Relaxed structures from a DFT study of Se on In's site in free-standing monolayer InSe

They can include metastable forms and reference structures, such as a clean host or a free molecule. Learned potentials proposed many of the starting structures, and made any amorphous part.

A slab (In71Se73, charge -2, net moment 1 μB), relaxed in HSE06:
144
Lattice="24.2335 0 0 -12.1167 20.9868 0 0 0 21" pbc="T T F"
Se -9.918 19.716 7.394
Se -8.022 16.259 7.57
Se 12.028 16.291 7.624
Se -6.001 19.825 7.601
Se 8.072 2.343 7.697
Se 12.14 2.332 7.716
Se 6.043 5.831 7.709
Se 10.1 5.824 7.698
Se 14.157 5.813 7.721
Se -4.018 9.29 7.736
Se 4.024 9.318 7.713
Se 8.067 9.313 7.69
Se 12.119 9.307 7.683
Se 16.173 9.296 7.706
Se -6.037 12.788 7.672
Se -2.003 12.8 7.707
Se 2.023 12.815 7.721
Se 6.045 12.82 7.69
Se 10.075 12.8 7.665
Se 14.136 12.799 7.655
Se -4.006 16.307 7.656
Se 0.025 16.321 7.705
Se 4.061 16.335 7.734
Se 8.08 16.33 7.75
Se -1.987 19.827 7.692
Se 2.063 19.827 7.732
Se 10.073 19.77 7.743
Se 16.205 2.327 7.767
Se -0.002 2.376 7.801
Se 3.967 2.389 7.76
Se 2 5.795 7.821
Se 18.207 5.794 7.77
Se -0.001 9.288 7.766
Se 6.138 19.842 7.827
Se 20.274 2.31 7.917
Se -1.995 5.742 7.902
In -11.944 20.856 8.554
In 14.141 17.419 8.719
In -8.052 20.973 8.841
In 8.092 -0.001 8.927
In 6.05 10.489 8.947
In 10.093 10.478 8.932
In 14.142 10.475 8.93
In -4.031 13.98 8.926
In 8.07 13.977 8.947
In 12.104 13.97 8.898
In 16.166 13.965 8.895
In -6.048 17.492 8.854
In -2.006 17.489 8.934
In 12.146 -0.002 8.965
In 6.044 3.5 8.966
In 10.103 3.492 8.952
In 14.164 3.486 8.986
In -4.027 6.977 9.045
In 4.032 6.994 8.995
In 8.071 6.984 8.952
In 12.125 6.982 8.951
In 16.178 6.973 8.985
In -6.043 10.471 8.959
In -2.014 10.477 8.994
In 2.017 10.483 8.988
In 0.005 13.988 8.962
In 4.044 13.993 8.969
In 2.037 17.491 8.979
In 6.073 17.489 9.034
In 4.077 20.983 9.025
In 18.21 3.481 9.073
In 0.012 6.982 9.099
In 10.098 17.46 9.071
In 1.986 3.489 9.194
In 8.145 20.971 9.196
In -1.973 3.44 9.277
Se 0.574 0.399 11.051
In 14.046 17.446 11.503
In 4.055 0.023 11.631
In 8.057 0.005 11.733
In 6.058 10.503 11.746
In 10.095 10.488 11.733
In 14.135 10.493 11.731
In -4.056 14.008 11.727
In 8.066 13.985 11.744
In 12.095 13.99 11.7
In 16.125 14.029 11.699
In -6.08 17.516 11.658
In -2.035 17.498 11.736
In 12.114 -0.001 11.767
In 6.029 3.501 11.766
In 10.094 3.494 11.754
In 14.151 3.49 11.788
In -4.05 7.033 11.839
In 4.039 7.028 11.791
In 8.071 6.987 11.753
In 12.12 6.99 11.753
In 16.167 6.989 11.787
In -6.073 10.523 11.76
In -2.029 10.511 11.796
In 2.017 10.506 11.791
In -0.01 14.004 11.764
In 4.038 13.998 11.772
In 2.014 17.494 11.782
In 6.063 17.492 11.837
In 4.051 20.979 11.823
In 18.216 3.481 11.872
In 0.01 7.012 11.902
In 10.068 17.611 11.887
In 1.867 3.481 12.011
In 8.225 20.907 12.011
In -1.88 3.458 12.108
Se -10.352 19.94 12.507
Se 12.158 16.314 12.936
Se -8.157 16.417 12.873
Se 4.047 2.273 12.998
Se 8.071 2.328 12.995
Se 12.107 2.332 13.018
Se 6.067 5.831 13.024
Se 10.098 5.829 13.005
Se 14.128 5.834 13.026
Se 8.081 9.327 12.994
Se 12.117 9.33 12.991
Se 16.144 9.344 13.008
Se 4.06 9.37 13.034
Se 2.009 12.849 13.024
Se 6.057 12.818 13.013
Se 10.102 12.816 12.98
Se 14.128 12.838 12.956
Se -6.098 12.88 12.978
Se -2.047 12.866 13.013
Se -4.087 16.349 12.956
Se -0.03 16.337 13.012
Se 4.013 16.312 13.045
Se 8.064 16.258 13.036
Se -6.094 19.812 12.958
Se -2.046 19.825 12.994
Se 1.992 19.819 13.042
Se 16.143 2.331 13.074
Se 18.16 5.848 13.083
Se -2.063 5.939 13.13
Se 2.084 5.936 13.12
Se -4.072 9.396 13.055
Se -0.005 9.396 13.077
Se 6.019 19.806 13.093
Se 20.186 2.321 13.163
Se 10.059 19.715 13.303
Se 0.033 2.703 13.606

A slab (In71Se73, charge -2, net moment 1 μB), relaxed in HSE06:
144
Lattice="24.2335 0 0 -12.1167 20.9868 0 0 0 21" pbc="T T F"
Se -9.977 19.728 7.43
Se 8.057 2.33 7.641
Se -0.016 2.449 7.555
Se 6.039 5.819 7.638
Se 10.091 5.82 7.634
Se 14.142 5.816 7.65
Se 4.03 9.331 7.641
Se 8.068 9.32 7.635
Se 12.113 9.315 7.631
Se 16.16 9.309 7.644
Se -6.053 12.811 7.628
Se 6.059 12.837 7.643
Se 10.09 12.822 7.635
Se 14.128 12.817 7.628
Se -8.069 16.301 7.623
Se -4.029 16.316 7.63
Se -6.045 19.816 7.616
Se -2.009 19.823 7.64
Se 3.963 2.337 7.73
Se 12.124 2.329 7.652
Se 16.189 2.327 7.689
Se 2.005 5.817 7.722
Se 18.19 5.8 7.679
Se -4.03 9.311 7.653
Se -0.004 9.31 7.675
Se -2.013 12.816 7.65
Se 2.025 12.828 7.659
Se 0.016 16.327 7.652
Se 4.065 16.34 7.679
Se 12.077 16.336 7.694
Se 8.109 16.353 7.736
Se 2.048 19.825 7.666
Se 10.081 19.797 7.677
Se 20.261 2.306 7.837
Se -2.011 5.773 7.792
Se 6.127 19.843 7.769
In 0.133 0.009 8.577
In 6.02 3.486 8.909
In 10.081 3.485 8.889
In 14.153 3.484 8.912
In 4.027 6.995 8.92
In 8.056 6.98 8.885
In 12.113 6.983 8.886
In 16.17 6.975 8.908
In -6.049 10.483 8.892
In -2.017 10.481 8.917
In 2.015 10.486 8.913
In 6.048 10.498 8.888
In 10.09 10.492 8.883
In 14.135 10.488 8.881
In -4.04 13.988 8.886
In 0.002 13.992 8.902
In 4.047 14 8.913
In 8.081 13.995 8.916
In 12.11 13.992 8.899
In 16.155 13.982 8.88
In -10.09 17.505 8.88
In -6.061 17.493 8.878
In -2.018 17.489 8.89
In 2.035 17.493 8.919
In -8.116 20.941 8.899
In -4.051 20.978 8.891
In 0.012 20.979 8.901
In 16.184 -0.002 8.956
In 18.207 3.483 8.984
In 0.008 6.99 8.997
In 20.196 6.986 8.95
In 6.078 17.498 8.988
In -1.927 3.437 9.131
In 1.93 3.474 9.062
In 10.118 17.531 9.068
In 8.163 20.965 9.124
Se 0.479 0.439 11.027
In 5.998 3.48 11.703
In 10.072 3.485 11.688
In 14.142 3.486 11.711
In -4.05 7.023 11.74
In 4.014 7.005 11.714
In 8.054 6.977 11.683
In 12.108 6.985 11.683
In 16.161 6.982 11.706
In -6.065 10.507 11.69
In -2.024 10.495 11.717
In 2.013 10.493 11.714
In 6.046 10.498 11.685
In 10.089 10.49 11.68
In 14.13 10.492 11.679
In -4.051 13.998 11.685
In -0.007 13.997 11.7
In 4.039 13.996 11.713
In 8.067 13.989 11.71
In 12.103 14.001 11.694
In 16.142 14.001 11.676
In -6.077 17.504 11.679
In -2.033 17.493 11.689
In 2.018 17.492 11.719
In -10.122 17.552 11.684
In -8.212 20.932 11.69
In -4.079 20.977 11.69
In -0.013 20.979 11.699
In 18.211 3.48 11.779
In 0.012 6.986 11.798
In 6.069 17.494 11.787
In 4.043 20.978 11.75
In 1.803 3.354 11.869
In 10.093 17.643 11.885
In 8.239 20.898 11.939
In -1.856 3.42 11.965
Se 4.015 2.283 12.93
Se 8.057 2.327 12.937
Se 12.099 2.331 12.943
Se 6.054 5.824 12.949
Se 10.088 5.823 12.933
Se 14.121 5.83 12.948
Se 8.072 9.317 12.926
Se 12.111 9.318 12.93
Se 16.146 9.331 12.936
Se -6.072 12.838 12.937
Se -2.033 12.844 12.948
Se 10.095 12.802 12.947
Se 14.133 12.814 12.931
Se -8.087 16.318 12.91
Se -4.051 16.325 12.932
Se 12.144 16.298 12.946
Se -6.075 19.814 12.931
Se -2.039 19.822 12.94
Se 16.136 2.335 12.993
Se 20.19 2.331 13.049
Se 18.157 5.846 12.993
Se -2.07 5.915 13.004
Se 2.064 5.876 12.991
Se -4.065 9.376 12.974
Se -0.005 9.372 12.989
Se 4.049 9.355 12.959
Se 2.009 12.836 12.954
Se 6.048 12.809 12.958
Se -0.019 16.328 12.951
Se 4.01 16.309 12.987
Se 8.059 16.26 12.994
Se -10.153 19.791 12.961
Se 1.985 19.819 12.973
Se 6.005 19.816 13.022
Se 9.975 19.706 13.348
Se -0.001 2.768 13.57

A slab (In71Se73, charge +2, net moment 1 μB), relaxed in r2SCAN+rVV10:
144
Lattice="24.0428 0 0 -12.0214 20.8217 0 0 0 21" pbc="T T F"
Se 12.111 16.025 7.44
Se 10.131 19.525 7.46
Se -9.754 19.583 7.503
Se 7.88 16.109 7.636
Se -7.872 16.101 7.651
Se -5.889 19.659 7.726
Se 8.008 9.234 7.845
Se 12.037 9.224 7.845
Se 14.077 12.647 7.767
Se -5.954 12.651 7.819
Se 5.968 12.676 7.816
Se 10.005 12.679 7.767
Se -3.938 16.16 7.813
Se 8.045 2.321 7.864
Se 12.055 2.316 7.913
Se 4.011 2.359 7.851
Se 1.999 5.779 7.91
Se 6.012 5.793 7.88
Se 10.033 5.781 7.882
Se 14.051 5.762 7.929
Se -3.985 9.183 7.926
Se -0.005 9.202 7.924
Se 3.994 9.23 7.884
Se 16.064 9.195 7.886
Se -1.979 12.677 7.868
Se 1.987 12.687 7.866
Se 0.026 16.179 7.874
Se 3.979 16.175 7.868
Se -1.937 19.66 7.864
Se 2.067 19.671 7.948
Se 16.06 2.302 8.001
Se 0.004 2.371 7.966
Se -1.993 5.708 8.015
Se 18.07 5.703 8.01
Se 6.029 19.651 8.002
Se 20.065 2.245 8.134
In -11.835 20.671 8.538
In 10.075 17.122 8.631
In 14.083 17.232 8.723
In 8.243 20.611 8.91
In -7.966 13.835 9.027
In 7.992 13.833 9.021
In 12.056 13.828 8.961
In -5.958 17.347 9.01
In -7.883 20.815 8.991
In 6.046 3.481 9.139
In 6.009 10.382 9.132
In 10.022 10.383 9.096
In 14.045 10.372 9.116
In 3.989 13.837 9.123
In -3.984 13.853 9.109
In -1.98 17.34 9.134
In 6.006 17.255 9.119
In -3.955 20.817 9.112
In 12.042 0.005 9.181
In 2.082 3.504 9.239
In 10.032 3.478 9.166
In 14.015 3.477 9.231
In 0.027 6.919 9.24
In 4.013 6.934 9.179
In 8.024 6.938 9.151
In 12.026 6.938 9.166
In 16.04 6.92 9.215
In -5.989 10.377 9.163
In -1.996 10.387 9.186
In 2 10.387 9.17
In 0.001 13.859 9.151
In 1.997 17.33 9.181
In 16.025 0.013 9.281
In 18.003 3.442 9.341
In -3.987 6.918 9.265
In -1.979 3.455 9.358
Se 0.844 0.452 11.064
Se 9.398 20.062 11.241
In 9.9 17.215 11.388
In 13.967 17.296 11.488
In 4.175 0.031 11.771
In -8.031 13.924 11.813
In 7.999 13.891 11.817
In 11.991 13.96 11.757
In -6.016 17.377 11.799
In 8.024 0.006 11.906
In 6.034 3.494 11.927
In 8.02 6.962 11.939
In -6.028 10.444 11.949
In 6.022 10.425 11.919
In 10.017 10.432 11.882
In 14 10.463 11.901
In -4.02 13.884 11.894
In -0.017 13.875 11.938
In 3.985 13.859 11.91
In -2.025 17.349 11.921
In 5.966 17.303 11.904
In 11.97 0.016 11.966
In 10.009 3.494 11.953
In 13.972 3.51 12.021
In 2.038 3.552 12.024
In -4.01 6.974 12.048
In 0.024 6.958 12.031
In 4.02 6.966 11.971
In 12.006 6.975 11.954
In 15.99 7.003 12.001
In -2.012 10.423 11.972
In 2.002 10.413 11.957
In 1.963 17.337 11.964
In 15.883 0.051 12.062
In -1.957 3.497 12.127
In 17.918 3.562 12.121
Se -10.188 19.759 12.596
In 19.682 0.159 12.826
Se 11.919 16.408 12.881
Se -8.145 16.318 12.981
Se 8.107 16.288 13.043
Se 10.031 12.804 13.083
Se 13.97 12.842 13.088
Se -4.072 16.208 13.145
Se 0.048 2.255 13.236
Se 4.035 2.259 13.164
Se 8.011 2.305 13.204
Se 6.026 5.791 13.224
Se 10.012 5.806 13.229
Se 4.03 9.29 13.226
Se 8.032 9.292 13.196
Se 12.01 9.312 13.196
Se 15.987 9.335 13.231
Se -2.033 12.75 13.217
Se 1.998 12.735 13.221
Se -6.067 12.795 13.165
Se 6.041 12.771 13.164
Se -0.038 16.186 13.225
Se 3.996 16.172 13.212
Se -6.001 19.635 13.171
Se -2.039 19.653 13.217
Se 11.984 2.317 13.265
Se -1.996 5.821 13.344
Se 2.039 5.839 13.326
Se 13.996 5.827 13.273
Se 17.991 5.871 13.338
Se -4.031 9.307 13.269
Se -0.003 9.285 13.263
Se 1.914 19.64 13.282
Se 15.958 2.332 13.371
Se 5.734 19.509 13.468
Se 19.986 2.545 13.56

A slab (In71Se73, charge +2, net moment 1 μB), relaxed in rev-vdW-DF2:
144
Lattice="24.2958 0 0 -12.1479 21.0408 0 0 0 21" pbc="T T F"
Se 12.242 16.195 7.415
Se 10.229 19.739 7.413
Se -9.858 19.797 7.477
Se -7.951 16.271 7.623
Se 7.962 16.274 7.603
Se 10.113 12.809 7.736
Se 14.226 12.781 7.739
Se -5.957 19.87 7.71
Se 8.131 2.347 7.838
Se 4.058 2.386 7.824
Se 8.094 9.33 7.818
Se 12.166 9.322 7.818
Se -6.015 12.785 7.794
Se -1.998 12.811 7.843
Se 2.01 12.821 7.841
Se 6.033 12.808 7.789
Se -3.979 16.332 7.788
Se 4.022 16.345 7.838
Se 0.028 16.35 7.848
Se -1.959 19.868 7.838
Se 12.182 2.341 7.885
Se 0.007 2.397 7.946
Se 2.022 5.832 7.893
Se 10.14 5.842 7.854
Se 14.199 5.824 7.899
Se 6.078 5.853 7.854
Se -4.025 9.281 7.899
Se -0.003 9.297 7.898
Se 4.038 9.325 7.857
Se 16.235 9.293 7.859
Se 2.087 19.878 7.917
Se 16.229 2.328 7.97
Se -2.012 5.766 7.988
Se 18.261 5.764 7.982
Se 6.091 19.858 7.967
Se 20.279 2.275 8.091
In -11.971 20.885 8.532
In 10.177 17.314 8.596
In -10.059 17.42 8.704
In 12.182 13.971 8.948
In 8.325 20.836 8.889
In 4.175 0.002 8.987
In -8.05 13.981 9.015
In 8.081 13.975 9.006
In -6.019 17.53 9.001
In 8.152 -0.002 9.102
In 6.113 3.519 9.13
In 8.11 7.011 9.139
In 6.073 10.49 9.121
In 10.129 10.491 9.083
In 14.194 10.481 9.104
In -4.024 14 9.099
In 0.004 14.005 9.14
In 4.034 13.983 9.111
In 6.071 17.439 9.099
In -1.999 17.524 9.124
In 12.169 0.006 9.169
In 2.109 3.531 9.238
In 10.139 3.516 9.153
In 14.163 3.515 9.216
In 0.027 6.99 9.228
In 4.058 7.006 9.168
In 12.154 7.011 9.153
In 16.209 6.993 9.201
In -6.05 10.486 9.151
In -2.014 10.496 9.174
In 2.024 10.495 9.158
In 2.02 17.514 9.168
In 16.191 0.015 9.263
In -2.003 3.489 9.349
In 18.196 3.477 9.323
In -4.026 6.99 9.251
Se 0.865 0.466 11.085
Se 9.533 20.304 11.231
In 10.006 17.406 11.379
In 14.123 17.472 11.491
In 4.221 0.035 11.79
In 8.089 14.037 11.823
In -8.112 14.068 11.824
In 12.118 14.104 11.766
In -6.075 17.556 11.811
In 8.114 0.009 11.917
In 6.1 3.532 11.94
In 8.106 7.036 11.949
In 6.088 10.536 11.928
In 10.124 10.542 11.891
In 14.149 10.572 11.911
In -4.058 14.03 11.905
In -0.013 14.021 11.949
In 4.032 14.007 11.919
In -2.042 17.532 11.932
In 6.035 17.484 11.906
In 12.101 0.017 11.975
In 10.116 3.532 11.962
In 14.118 3.55 12.027
In 2.062 3.582 12.047
In 0.024 7.031 12.041
In 4.067 7.04 11.98
In 12.133 7.049 11.963
In 16.16 7.075 12.009
In -2.03 10.533 11.982
In 2.027 10.523 11.967
In -6.089 10.553 11.959
In 1.989 17.521 11.973
In 16.049 0.058 12.065
In -1.979 3.534 12.141
In 18.105 3.598 12.126
In -4.05 7.047 12.056
Se -10.283 19.959 12.624
In 19.9 0.162 12.823
Se 12.046 16.583 12.892
Se -8.225 16.486 13.008
Se 10.139 12.938 13.108
Se 14.119 12.975 13.112
Se 8.2 16.463 13.057
Se 4.086 2.286 13.202
Se 8.099 2.331 13.231
Se 6.092 5.853 13.25
Se 8.119 9.391 13.22
Se 12.138 9.41 13.219
Se -6.126 12.928 13.19
Se -2.05 12.883 13.242
Se 2.024 12.87 13.244
Se 6.109 12.908 13.187
Se 4.045 16.347 13.234
Se -4.109 16.378 13.172
Se -0.033 16.357 13.249
Se -6.056 19.84 13.195
Se -2.055 19.862 13.243
Se 0.047 2.279 13.253
Se 12.111 2.343 13.288
Se 2.063 5.903 13.348
Se 10.119 5.868 13.253
Se 14.144 5.89 13.296
Se -4.071 9.404 13.293
Se 0 9.383 13.288
Se 4.076 9.388 13.251
Se 16.158 9.431 13.255
Se 1.941 19.848 13.306
Se 16.123 2.36 13.391
Se -2.017 5.885 13.37
Se 18.182 5.931 13.36
Se 5.801 19.719 13.476
Se 20.191 2.574 13.587

A slab (In71Se73, charge +1), relaxed in r2SCAN+rVV10:
144
Lattice="24.0428 0 0 -12.0214 20.8217 0 0 0 21" pbc="T T F"
Se -9.706 19.554 7.306
Se 12.118 16.022 7.368
Se 10.158 19.531 7.392
Se -7.861 16.087 7.577
Se 7.883 16.11 7.573
Se 14.082 12.636 7.695
Se 10.006 12.674 7.7
Se -3.927 16.153 7.748
Se -5.882 19.662 7.658
Se 8.034 2.324 7.809
Se 6.005 5.787 7.824
Se 10.033 5.777 7.829
Se 3.987 9.22 7.836
Se 8.005 9.227 7.789
Se 12.04 9.217 7.787
Se 16.073 9.182 7.84
Se -5.944 12.637 7.76
Se -1.972 12.663 7.826
Se 1.988 12.679 7.822
Se 5.969 12.674 7.757
Se 0.033 16.177 7.823
Se 3.985 16.177 7.817
Se -1.933 19.663 7.811
Se 12.06 2.317 7.867
Se -0.006 2.358 7.918
Se 3.958 2.373 7.856
Se 1.987 5.74 7.941
Se 14.059 5.757 7.886
Se -3.971 9.161 7.891
Se -0.005 9.177 7.9
Se 2.078 19.675 7.904
Se 16.082 2.305 7.974
Se 18.083 5.69 7.983
Se 6.052 19.662 7.953
Se -1.978 5.643 8.089
Se 20.123 2.263 8.192
In -11.737 20.642 8.455
In 10.087 17.141 8.555
In -9.945 17.266 8.624
In 12.063 13.831 8.886
In -5.954 17.348 8.931
In 8.286 20.605 8.864
In -7.927 20.788 8.903
In 10.021 10.38 9.032
In -7.962 13.828 8.955
In 7.996 13.837 8.954
In 12.046 0.004 9.131
In 6.022 3.475 9.093
In 10.023 3.473 9.111
In 4.009 6.921 9.145
In 8.013 6.928 9.094
In 12.027 6.932 9.112
In -5.975 10.365 9.112
In 1.998 10.373 9.132
In 6.002 10.377 9.074
In 14.05 10.368 9.055
In -3.98 13.849 9.051
In 3.993 13.836 9.068
In 0.004 13.856 9.102
In -1.978 17.34 9.076
In 2.003 17.331 9.13
In 6.019 17.265 9.061
In -3.963 20.819 9.054
In 16.046 0.01 9.238
In 14.025 3.471 9.188
In 16.054 6.909 9.175
In -1.989 10.372 9.155
In 18.026 3.438 9.335
In 2.013 3.459 9.324
In -3.977 6.9 9.256
In 0.032 6.909 9.266
In -1.889 3.393 9.496
Se 0.702 0.402 10.942
Se 9.384 20.037 11.214
In 9.897 17.231 11.311
In 13.964 17.358 11.393
In 4.092 0.014 11.684
In -8.038 13.935 11.737
In 8.002 13.898 11.748
In 11.995 13.97 11.678
In -6.023 17.384 11.718
In 7.995 0.011 11.845
In 10.016 10.433 11.816
In 14 10.466 11.838
In -4.023 13.891 11.834
In 5.973 17.316 11.847
In 11.96 0.016 11.914
In 6.002 3.489 11.876
In 9.996 3.489 11.897
In 4.011 6.964 11.929
In 8.007 6.954 11.881
In 12.003 6.972 11.898
In -2.008 10.422 11.941
In 2.002 10.411 11.919
In 6.019 10.429 11.858
In -6.026 10.453 11.896
In -0.016 13.879 11.888
In 3.989 13.863 11.853
In 1.964 17.34 11.912
In -2.032 17.354 11.861
In 15.885 0.052 12.019
In 13.975 3.506 11.976
In -4.007 6.984 12.031
In 15.997 6.998 11.96
In 1.881 3.445 12.129
In 17.942 3.566 12.112
In 0.027 6.953 12.055
In -1.783 3.428 12.288
Se -10.26 19.781 12.511
In 19.677 0.169 12.78
Se 11.928 16.413 12.784
Se -8.158 16.328 12.883
Se 10.037 12.807 13.007
Se 13.968 12.846 13.016
Se 8.112 16.287 12.975
Se 4.038 2.227 13.1
Se 8.001 2.306 13.146
Se 8.034 9.293 13.128
Se 12.009 9.314 13.131
Se -6.077 12.811 13.099
Se 6.049 12.778 13.101
Se -4.081 16.216 13.078
Se -6.037 19.637 13.079
Se 11.976 2.318 13.21
Se 6.029 5.788 13.176
Se 10.01 5.805 13.169
Se 13.99 5.829 13.222
Se -4.044 9.336 13.235
Se 0.002 9.315 13.246
Se 4.043 9.305 13.178
Se 15.983 9.343 13.173
Se 2.003 12.747 13.167
Se -2.038 12.765 13.164
Se -0.042 16.194 13.168
Se 4 16.177 13.151
Se 1.906 19.642 13.229
Se -2.056 19.657 13.154
Se 15.952 2.33 13.33
Se -2.026 5.867 13.334
Se 2.073 5.856 13.29
Se 17.98 5.883 13.32
Se 5.728 19.506 13.421
Se 19.977 2.536 13.552
Se 0.082 2.479 13.694

A slab (In71Se73, charge +1), relaxed in rev-vdW-DF2:
144
Lattice="24.2958 0 0 -12.1479 21.0408 0 0 0 21" pbc="T T F"
Se 10.299 19.776 7.377
Se 12.302 16.225 7.499
Se 8.014 16.321 7.634
Se 10.13 12.83 7.736
Se 14.248 12.787 7.74
Se -7.98 16.287 7.676
Se 5.964 19.856 7.673
Se 8.087 2.347 7.844
Se 4.001 2.404 7.843
Se 12.149 2.353 7.844
Se 10.12 5.846 7.834
Se 14.188 5.842 7.849
Se 8.097 9.339 7.81
Se 12.166 9.331 7.796
Se 16.249 9.308 7.818
Se -5.994 12.796 7.791
Se -1.975 12.825 7.838
Se 2.042 12.841 7.83
Se 6.077 12.84 7.789
Se -3.986 16.346 7.795
Se 0.031 16.363 7.821
Se 4.056 16.373 7.817
Se -10.042 19.798 7.77
Se -6.031 19.865 7.758
Se -2.011 19.878 7.824
Se 16.215 2.359 7.915
Se 20.304 2.458 7.886
Se 18.262 5.811 7.93
Se 6.063 5.85 7.859
Se -3.992 9.294 7.869
Se 0.024 9.3 7.9
Se 4.051 9.333 7.86
Se 2.037 19.896 7.872
Se -1.978 5.742 8.018
Se 2.01 5.783 7.962
Se -0.005 2.255 8.154
In 8.193 20.967 8.437
In 10.208 17.392 8.63
In 14.252 17.383 8.928
In 4.113 0.032 9.013
In -8.03 13.978 9.029
In 8.116 14.018 9.028
In 12.203 13.975 8.959
In -6.033 17.514 9.037
In 12.169 20.816 8.995
In 8.104 -0.001 9.11
In 12.13 0.021 9.133
In 6.061 3.515 9.142
In 10.11 3.518 9.132
In 8.096 7.017 9.129
In 12.145 7.015 9.12
In -6.027 10.48 9.12
In 6.086 10.516 9.115
In 10.134 10.507 9.069
In 14.208 10.479 9.077
In -4.003 14.008 9.097
In 0.032 14.024 9.123
In 4.069 14.017 9.094
In -1.992 17.534 9.108
In 2.035 17.53 9.124
In 6.098 17.552 9.05
In 16.202 0.013 9.154
In 14.143 3.529 9.16
In 18.224 3.498 9.228
In -4.003 6.994 9.216
In 4.049 7.009 9.18
In 16.206 7.006 9.151
In -1.989 10.503 9.164
In 2.042 10.515 9.156
In 0.03 6.999 9.264
In 2.081 3.503 9.375
In 22.274 3.472 9.446
Se 8.932 20.23 10.868
In 10.437 17.49 11.408
Se 11.827 20.198 11.602
In -10.023 17.379 11.726
In 4.034 0.091 11.795
In -8.048 14.004 11.84
In 12.192 14.011 11.774
In 8.179 14.147 11.84
In -6.051 17.533 11.845
In 8.039 0.005 11.922
In 12.068 0.03 11.937
In 10.093 3.526 11.94
In 8.093 7.036 11.937
In 12.129 7.037 11.928
In -6.047 10.522 11.926
In 10.131 10.541 11.876
In 14.186 10.52 11.882
In 6.12 10.587 11.923
In -4.017 14.037 11.904
In 0.037 14.047 11.931
In 4.098 14.062 11.897
In -2 17.545 11.915
In 2.052 17.54 11.926
In 6.178 17.623 11.86
In 16.082 0.045 11.971
In 6.043 3.522 11.955
In 14.112 3.551 11.966
In 18.16 3.612 12.04
In -4.014 7.051 12.017
In 4.062 7.057 11.988
In 16.168 7.06 11.955
In -1.994 10.544 11.972
In 2.06 10.56 11.964
In 0.036 7.047 12.072
In 1.94 3.492 12.188
In -1.872 3.49 12.251
In 19.793 0.309 12.743
Se -10.327 19.832 12.775
Se 12.198 16.369 13.046
Se 8.372 16.615 12.965
Se 10.169 12.917 13.111
Se 14.191 12.884 13.12
Se -8.053 16.34 13.145
Se -6.186 19.859 13.148
Se 8.078 2.335 13.219
Se 12.111 2.353 13.249
Se 6.091 5.858 13.248
Se 10.117 5.864 13.227
Se 14.15 5.882 13.248
Se 4.111 9.428 13.241
Se 8.129 9.391 13.206
Se 12.152 9.391 13.187
Se 16.197 9.397 13.224
Se -6.052 12.873 13.186
Se -1.997 12.901 13.226
Se 2.085 12.92 13.223
Se 6.177 12.974 13.166
Se -4.044 16.386 13.176
Se 0.03 16.389 13.221
Se 4.153 16.422 13.156
Se -2.084 19.876 13.219
Se 1.947 19.883 13.225
Se 4.074 2.288 13.28
Se 16.145 2.368 13.272
Se 2.081 5.916 13.344
Se 18.192 5.931 13.293
Se -4.036 9.403 13.27
Se 0.037 9.424 13.29
Se -2.024 5.926 13.365
Se 0.037 2.323 13.48
Se 5.781 19.778 13.498
Se 20.177 2.644 13.623
